Relaxed structures from a DFT study of Zn on Ga's site at the Ga core of the 90° Shockley partial in GaP (F-43m)

They can include metastable forms and reference structures, such as a clean host or a free molecule. Learned potentials proposed many of the starting structures, and made any amorphous part.

The defect in the dipole's cell (Ga287P288Zn, charge +3), relaxed in r2SCAN:
576
Lattice="18.8726 -18.9398 0.0166 21.1277 18.9398 -0.0294 0 0 15.4207" pbc="T T T"
P 10.559 -9.873 0.011
P 17.275 -9.856 0.007
P 23.923 -9.837 0.004
Ga 19.504 -9.07 0.006
Ga 26.138 -9.068 0.005
P 19.541 -6.706 0.014
P 26.159 -6.717 0.013
Ga 28.374 -5.956 0.029
Ga 15.093 -5.905 0.01
Ga 21.769 -5.914 0.011
P 28.437 -3.592 0.021
P 15.207 -3.537 0.015
P 21.89 -3.55 0.013
Ga 17.485 -2.757 0.019
Ga 24.122 -2.756 0.003
P 17.791 -0.404 0.035
Ga 20.042 0.404 0.006
P 34.086 2.711 -0.006
P 20.331 2.757 0.012
P 13.833 2.896 0.029
Ga 16.031 3.621 0.025
Ga 22.577 3.557 0.002
P 22.683 5.916 0.003
P 29.432 5.853 0.028
P 16.081 5.959 0.023
Ga 11.687 6.749 0.001
Ga 18.291 6.727 0.01
Ga 24.924 6.691 0.002
Ga 31.678 6.672 -0.008
P 11.674 9.075 0.003
P 18.3 9.077 0.008
P 24.955 9.059 -0.006
Ga 13.887 9.83 0.037
Ga 27.191 9.84 0.001
Ga 20.51 9.865 -0.005
P 20.465 12.225 -0.015
P 27.162 12.214 -0.022
Ga 16.053 12.951 -0.006
Ga 29.417 3.464 0.086
P 13.854 12.171 0.075
Ga 30.659 -2.891 0.225
Ga 13.402 0.602 0.282
P 31.263 -0.6 0.745
Ga 11.173 0.654 1.361
P 33.331 -0.6 1.631
P 11.758 -3.426 1.834
P 10.588 2.88 1.84
Ga 6.233 3.635 1.849
P 16.333 -16.171 1.918
Ga 18.546 -15.369 1.915
P 18.431 -13.012 1.924
P 25.045 -12.97 1.912
Ga 13.913 -12.259 1.931
Ga 20.643 -12.22 1.92
P 13.908 -9.87 1.931
P 20.612 -9.862 1.93
P 27.222 -9.853 1.935
Ga 9.439 -9.059 1.942
Ga 16.152 -9.072 1.937
Ga 22.823 -9.064 1.932
Ga 29.441 -9.124 1.942
P 29.431 -6.796 1.945
P 9.45 -6.659 1.923
P 16.19 -6.696 1.948
P 22.854 -6.709 1.937
Ga 18.439 -5.916 1.943
Ga 25.07 -5.935 1.935
Ga 11.702 -5.835 1.893
P 4.805 -3.565 1.919
P 25.162 -3.575 1.931
Ga 33.75 -2.921 1.929
Ga 7.039 -2.784 1.927
Ga 20.812 -2.75 1.937
Ga 27.377 -2.823 1.942
Ga 14.114 -2.715 1.933
P 27.701 -0.465 1.871
P 6.63 -0.414 1.865
P 21.127 -0.397 1.923
Ga 4.339 0.411 1.875
Ga 23.399 0.403 1.867
Ga 37.765 0.411 1.866
P 4.076 2.769 1.891
P 23.695 2.753 1.919
Ga 32.84 3.427 1.923
Ga 25.978 3.514 1.921
Ga 19.266 3.558 1.945
Ga 12.754 3.722 1.921
P 32.795 5.829 1.911
P 19.363 5.916 1.938
P 26.054 5.887 1.924
P 12.778 6.032 1.944
Ga 15 6.741 1.95
Ga 21.585 6.71 1.931
Ga 8.37 6.756 1.901
P 28.334 9.049 1.929
P 21.612 9.072 1.925
Ga 17.199 9.854 1.937
Ga 23.838 9.855 1.919
P 17.153 12.205 1.932
P 23.803 12.222 1.907
Ga 19.351 13.003 1.914
Ga 26.029 13.005 1.906
P 19.239 15.363 1.895
Ga 21.43 16.166 1.882
P 21.132 18.531 1.858
Ga 31.628 -6.048 2.046
P 18.56 -3.549 1.953
P 14.582 -0.388 2.04
Ga 16.806 0.406 1.996
P 17.043 2.763 1.954
Ga 28.311 6.657 1.96
P 14.993 9.075 1.96
P 30.492 2.648 2.064
P 31.586 -3.712 2.175
Ga 29.856 0.361 2.375
P 11.119 -0.324 3.618
P 36.601 -0.415 3.733
Ga 34.301 0.386 3.7
P 19.656 -16.175 3.843
Ga 21.849 -15.365 3.841
Ga 23.939 -12.213 3.849
P 12.812 -6.643 3.843
P 8.334 -3.416 3.833
Ga 3.631 -2.786 3.837
Ga 10.689 -2.679 3.804
P 3.308 -0.419 3.806
P 24.381 -0.412 3.831
Ga 1.067 0.405 3.809
Ga 26.593 0.38 3.751
Ga 7.234 0.632 3.791
P 34.057 2.734 3.828
P 13.739 2.789 3.843
P 7.32 2.914 3.815
Ga 9.543 3.649 3.776
Ga 36.304 3.552 3.811
P 9.472 5.983 3.824
Ga 24.937 6.7 3.849
Ga 31.679 6.659 3.848
P 24.973 9.074 3.844
Ga 27.213 9.87 3.849
P 20.458 12.214 3.842
P 27.208 12.262 3.831
Ga 22.67 13 3.833
P 22.553 15.363 3.814
Ga 18.125 16.169 3.813
P 15.07 -13.024 3.853
P 21.745 -13.015 3.85
Ga 17.301 -12.228 3.851
P 10.56 -9.883 3.864
P 17.276 -9.863 3.859
P 23.908 -9.869 3.858
Ga 19.505 -9.075 3.859
Ga 26.113 -9.099 3.86
Ga 12.791 -9.043 3.853
P 26.115 -6.765 3.865
P 19.542 -6.712 3.865
Ga 28.335 -6.083 3.871
Ga 15.079 -5.884 3.877
Ga 21.768 -5.916 3.863
Ga 8.324 -5.839 3.851
P 28.326 -3.766 3.857
P 21.884 -3.556 3.863
P 34.841 -3.619 3.872
P 15.171 -3.508 3.897
Ga 24.112 -2.769 3.855
Ga 17.468 -2.744 3.883
P 17.806 -0.394 3.943
Ga 13.472 0.426 3.934
Ga 20.073 0.404 3.882
P 27.073 2.708 3.873
P 20.348 2.758 3.866
Ga 15.97 3.56 3.874
Ga 22.593 3.553 3.852
P 29.427 5.847 3.913
P 16.05 5.916 3.876
P 22.695 5.917 3.853
Ga 18.269 6.7 3.864
Ga 11.678 6.763 3.867
P 11.664 9.09 3.869
P 18.289 9.055 3.861
Ga 13.89 9.813 3.895
Ga 20.5 9.852 3.852
P 13.869 12.146 3.931
Ga 16.051 12.964 3.865
Ga 29.402 3.459 3.983
Ga 30.442 -2.92 4.105
P 29.873 -0.614 4.647
P 27.797 -0.607 5.517
Ga 10.494 0.643 5.601
Ga 7.037 -2.778 5.735
P 33.425 -0.466 5.679
P 6.614 -0.407 5.728
Ga 4.335 0.416 5.732
Ga 37.719 0.402 5.673
P 4.082 2.773 5.75
P 19.233 15.368 5.746
Ga 21.425 16.169 5.738
P 21.108 18.532 5.688
P 16.308 -16.177 5.769
Ga 18.53 -15.375 5.771
P 18.42 -13.017 5.781
P 25.048 -12.968 5.783
Ga 13.947 -12.219 5.784
Ga 20.635 -12.226 5.782
P 20.605 -9.868 5.788
P 13.924 -9.843 5.78
P 27.224 -9.849 5.785
Ga 9.438 -9.064 5.79
Ga 16.165 -9.064 5.787
Ga 22.815 -9.072 5.785
Ga 29.438 -9.103 5.814
P 29.43 -6.772 5.818
P 9.446 -6.664 5.781
P 16.202 -6.696 5.792
P 22.842 -6.72 5.792
Ga 25.058 -5.96 5.794
Ga 18.448 -5.916 5.794
Ga 11.698 -5.848 5.784
P 4.807 -3.568 5.759
P 18.57 -3.554 5.799
P 25.129 -3.609 5.792
P 11.746 -3.442 5.787
Ga 27.339 -2.914 5.768
Ga 20.82 -2.754 5.794
Ga 33.733 -2.829 5.785
Ga 14.07 -2.687 5.84
P 21.134 -0.402 5.806
Ga 23.373 0.413 5.778
P 17.024 2.761 5.805
P 23.678 2.762 5.787
P 10.569 2.926 5.754
Ga 19.259 3.55 5.79
Ga 25.945 3.541 5.777
Ga 32.925 3.535 5.796
Ga 6.24 3.637 5.788
Ga 12.805 3.652 5.791
P 19.36 5.912 5.79
P 26.043 5.905 5.784
P 32.845 5.902 5.773
P 12.77 5.981 5.788
Ga 14.99 6.723 5.806
Ga 21.585 6.703 5.78
Ga 28.296 6.68 5.815
Ga 8.373 6.756 5.756
P 14.987 9.061 5.819
P 21.613 9.067 5.778
P 28.328 9.062 5.785
Ga 17.197 9.839 5.788
Ga 23.84 9.849 5.771
P 17.157 12.187 5.782
P 23.804 12.218 5.759
Ga 19.348 13.005 5.767
Ga 26.031 13.001 5.754
Ga 31.638 -6.037 5.87
Ga 16.665 0.414 5.859
P 30.689 2.698 5.922
P 31.605 -3.699 5.95
P 14.339 -0.323 5.975
Ga 31.286 0.405 6.225
P 9.785 -0.415 7.527
Ga 10.419 -2.745 7.647
P 24.535 -0.41 7.642
P 36.747 -0.422 7.639
Ga 26.845 0.384 7.587
Ga 34.538 0.371 7.56
P 19.654 -16.176 7.694
Ga 21.853 -15.371 7.704
P 15.075 -13.015 7.713
P 21.753 -13.014 7.704
Ga 17.304 -12.221 7.714
Ga 23.942 -12.181 7.706
P 10.559 -9.873 7.723
P 17.275 -9.856 7.718
P 23.923 -9.837 7.711
Ga 12.797 -9.059 7.712
Ga 19.504 -9.07 7.718
Ga 26.138 -9.067 7.716
P 12.831 -6.671 7.7
P 19.541 -6.706 7.725
P 26.159 -6.716 7.722
Ga 28.374 -5.956 7.739
Ga 8.264 -5.924 7.707
Ga 15.093 -5.905 7.721
Ga 21.769 -5.914 7.721
P 8.183 -3.554 7.689
P 28.437 -3.592 7.732
P 34.835 -3.643 7.699
P 15.208 -3.537 7.727
P 21.89 -3.55 7.723
Ga 3.652 -2.78 7.694
Ga 17.485 -2.756 7.729
Ga 24.122 -2.756 7.713
P 3.31 -0.416 7.662
P 17.791 -0.404 7.745
Ga 1.049 0.402 7.656
Ga 20.041 0.404 7.716
Ga 7.591 0.467 7.666
P 27.11 2.728 7.678
P 34.086 2.711 7.705
P 7.349 2.815 7.681
P 20.331 2.756 7.722
P 13.833 2.896 7.742
Ga 16.031 3.621 7.737
Ga 22.577 3.557 7.713
Ga 36.31 3.562 7.685
Ga 9.491 3.7 7.689
P 22.683 5.916 7.713
P 29.432 5.853 7.739
P 9.47 6.016 7.685
P 16.082 5.959 7.734
Ga 11.688 6.75 7.715
Ga 18.291 6.727 7.72
Ga 24.924 6.691 7.712
Ga 31.678 6.672 7.703
P 11.674 9.076 7.714
P 18.3 9.077 7.719
P 24.955 9.059 7.704
Ga 13.887 9.83 7.748
Ga 27.191 9.84 7.711
Ga 20.51 9.865 7.705
P 20.465 12.225 7.695
P 27.162 12.214 7.69
Ga 16.053 12.951 7.705
Ga 22.678 13.008 7.687
P 22.566 15.372 7.666
Ga 18.126 16.15 7.678
Ga 29.417 3.464 7.796
P 13.854 12.171 7.785
Ga 30.659 -2.891 7.936
Ga 13.39 0.603 7.997
P 31.263 -0.599 8.456
Ga 11.16 0.657 9.084
P 33.332 -0.6 9.342
P 11.755 -3.426 9.548
P 16.333 -16.171 9.629
Ga 18.548 -15.37 9.629
P 18.433 -13.013 9.635
P 25.044 -12.967 9.62
Ga 13.913 -12.258 9.643
Ga 20.646 -12.222 9.635
P 13.908 -9.869 9.642
P 20.613 -9.864 9.641
P 27.223 -9.849 9.644
Ga 16.152 -9.072 9.648
Ga 22.824 -9.065 9.642
P 9.447 -6.655 9.635
P 22.854 -6.71 9.646
Ga 25.07 -5.935 9.645
Ga 11.7 -5.834 9.604
P 4.805 -3.569 9.631
P 25.162 -3.575 9.641
Ga 33.751 -2.921 9.64
Ga 20.812 -2.751 9.648
Ga 7.027 -2.749 9.626
Ga 14.111 -2.713 9.643
P 27.701 -0.465 9.581
P 6.646 -0.411 9.573
P 21.127 -0.397 9.633
Ga 4.39 0.393 9.584
Ga 23.399 0.403 9.577
Ga 37.77 0.411 9.577
P 4.091 2.758 9.603
P 23.695 2.753 9.629
P 10.586 2.886 9.561
Ga 32.84 3.427 9.634
Ga 25.978 3.514 9.631
Ga 6.249 3.636 9.604
Ga 12.751 3.723 9.633
P 32.795 5.83 9.622
P 19.362 5.916 9.648
P 26.054 5.887 9.634
Ga 21.584 6.71 9.642
Ga 8.368 6.761 9.616
P 28.333 9.049 9.64
P 21.611 9.071 9.635
Ga 17.199 9.855 9.648
Ga 23.837 9.854 9.63
P 17.154 12.205 9.642
P 23.802 12.22 9.618
Ga 19.352 13.004 9.625
Ga 26.027 13.007 9.618
P 19.24 15.363 9.605
Ga 21.432 16.167 9.594
P 21.138 18.532 9.57
Ga 9.438 -9.056 9.652
Ga 29.442 -9.122 9.653
P 29.432 -6.794 9.655
P 16.189 -6.696 9.658
Ga 18.438 -5.916 9.654
P 18.56 -3.549 9.664
Ga 27.377 -2.823 9.652
P 14.58 -0.387 9.75
Ga 16.803 0.405 9.706
P 17.043 2.762 9.665
Ga 19.265 3.558 9.656
P 12.78 6.033 9.656
Ga 15.001 6.742 9.66
Ga 28.31 6.657 9.67
P 14.994 9.076 9.67
Ga 31.629 -6.047 9.756
P 30.492 2.649 9.774
P 31.586 -3.711 9.886
Ga 29.856 0.362 10.086
P 11.126 -0.328 11.329
P 36.605 -0.415 11.443
Ga 34.303 0.386 11.411
P 8.318 -3.407 11.542
Ga 3.633 -2.78 11.547
Ga 10.67 -2.68 11.513
P 3.325 -0.415 11.515
P 24.381 -0.412 11.541
Ga 1.086 0.403 11.519
Ga 26.593 0.38 11.461
Zn 7.269 0.625 11.502
P 34.057 2.734 11.538
P 7.335 2.897 11.526
Ga 36.304 3.551 11.521
Ga 9.508 3.667 11.486
P 9.482 5.999 11.534
P 27.208 12.262 11.541
Ga 22.67 13.001 11.543
P 22.554 15.363 11.525
Ga 18.127 16.17 11.524
P 19.661 -16.177 11.553
Ga 21.861 -15.378 11.551
P 15.071 -13.024 11.564
P 21.751 -13.023 11.56
Ga 17.303 -12.229 11.562
Ga 23.943 -12.212 11.559
P 10.559 -9.881 11.575
P 17.277 -9.863 11.569
P 23.908 -9.867 11.568
Ga 19.506 -9.075 11.569
Ga 26.113 -9.098 11.57
Ga 12.79 -9.041 11.564
P 26.115 -6.764 11.575
P 19.543 -6.712 11.576
P 12.811 -6.642 11.553
Ga 28.335 -6.082 11.581
Ga 15.077 -5.883 11.587
Ga 21.768 -5.917 11.573
Ga 8.32 -5.823 11.561
P 28.326 -3.765 11.567
P 21.884 -3.557 11.573
P 34.843 -3.617 11.583
P 15.17 -3.507 11.607
Ga 24.112 -2.769 11.566
Ga 17.467 -2.744 11.593
Ga 13.465 0.422 11.645
Ga 20.073 0.403 11.592
P 27.073 2.708 11.584
P 13.738 2.787 11.553
P 20.348 2.757 11.577
Ga 15.967 3.558 11.584
Ga 22.593 3.553 11.562
P 29.426 5.847 11.624
P 16.05 5.915 11.586
P 22.695 5.917 11.563
Ga 18.268 6.699 11.575
Ga 24.937 6.7 11.56
Ga 31.679 6.661 11.558
Ga 11.682 6.772 11.578
P 11.669 9.098 11.58
P 18.288 9.055 11.571
P 24.972 9.074 11.554
Ga 13.893 9.818 11.605
Ga 20.5 9.852 11.563
Ga 27.212 9.872 11.56
P 13.871 12.149 11.641
P 20.458 12.213 11.552
Ga 16.053 12.967 11.575
P 17.806 -0.394 11.652
Ga 29.401 3.459 11.693
Ga 30.442 -2.919 11.815
P 29.872 -0.614 12.357
P 27.797 -0.607 13.227
Ga 10.451 0.65 13.292
P 33.425 -0.466 13.388
P 6.632 -0.405 13.441
Ga 4.385 0.397 13.441
Ga 37.725 0.402 13.383
Ga 21.426 16.169 13.447
P 21.115 18.533 13.396
P 16.309 -16.177 13.479
Ga 18.532 -15.377 13.478
P 18.422 -13.018 13.491
P 25.047 -12.963 13.495
Ga 13.947 -12.219 13.494
Ga 20.638 -12.228 13.487
P 20.606 -9.869 13.498
P 13.924 -9.843 13.489
P 27.225 -9.845 13.496
Ga 9.437 -9.06 13.5
Ga 16.165 -9.063 13.497
Ga 22.816 -9.073 13.496
Ga 29.439 -9.1 13.524
P 29.431 -6.77 13.529
P 9.443 -6.66 13.49
P 16.202 -6.695 13.502
P 22.842 -6.721 13.503
Ga 25.059 -5.96 13.505
Ga 18.447 -5.916 13.504
Ga 11.695 -5.845 13.495
P 4.806 -3.571 13.467
P 18.57 -3.554 13.509
P 25.129 -3.609 13.502
P 11.742 -3.439 13.495
Ga 27.339 -2.914 13.478
Ga 20.82 -2.755 13.504
Ga 33.734 -2.829 13.495
Ga 7.026 -2.746 13.457
Ga 14.067 -2.687 13.55
P 21.133 -0.402 13.516
Ga 23.372 0.412 13.488
P 4.096 2.762 13.458
P 17.024 2.76 13.515
P 23.678 2.761 13.498
P 10.561 2.931 13.454
Ga 19.259 3.549 13.5
Ga 25.945 3.541 13.487
Ga 32.925 3.536 13.506
Ga 6.254 3.64 13.454
Ga 12.797 3.648 13.498
P 19.359 5.911 13.501
P 26.043 5.906 13.494
P 32.845 5.902 13.483
P 12.77 5.979 13.497
Ga 14.989 6.722 13.516
Ga 21.585 6.703 13.491
Ga 28.296 6.681 13.526
Ga 8.371 6.76 13.46
P 14.987 9.061 13.53
P 21.612 9.066 13.488
P 28.327 9.063 13.495
Ga 17.197 9.839 13.499
Ga 23.839 9.849 13.481
P 17.157 12.187 13.492
P 23.803 12.216 13.469
Ga 19.349 13.006 13.477
Ga 26.028 13.003 13.462
P 19.234 15.368 13.456
Ga 31.639 -6.036 13.581
Ga 16.666 0.413 13.568
P 30.689 2.698 13.632
P 31.606 -3.698 13.661
P 14.343 -0.325 13.683
Ga 31.286 0.406 13.935
P 9.783 -0.412 15.241
P 36.747 -0.422 15.347
Ga 26.845 0.384 15.297
Ga 34.538 0.37 15.27
Ga 7.586 0.467 15.348
P 19.654 -16.176 15.403
Ga 21.853 -15.372 15.391
P 15.075 -13.015 15.423
P 21.753 -13.014 15.413
Ga 17.304 -12.221 15.422
Ga 23.942 -12.181 15.411
Ga 12.797 -9.058 15.421
P 12.831 -6.671 15.409
Ga 8.264 -5.924 15.418
P 8.183 -3.554 15.398
P 34.835 -3.643 15.409
Ga 3.652 -2.781 15.396
Ga 10.418 -2.742 15.356
P 3.31 -0.417 15.365
P 24.535 -0.41 15.352
Ga 1.05 0.402 15.368
P 27.11 2.728 15.389
P 7.347 2.816 15.374
Ga 36.31 3.562 15.394
Ga 9.488 3.7 15.39
P 9.47 6.017 15.391
Ga 22.678 13.008 15.395
P 22.566 15.372 15.377
Ga 18.126 16.15 15.388
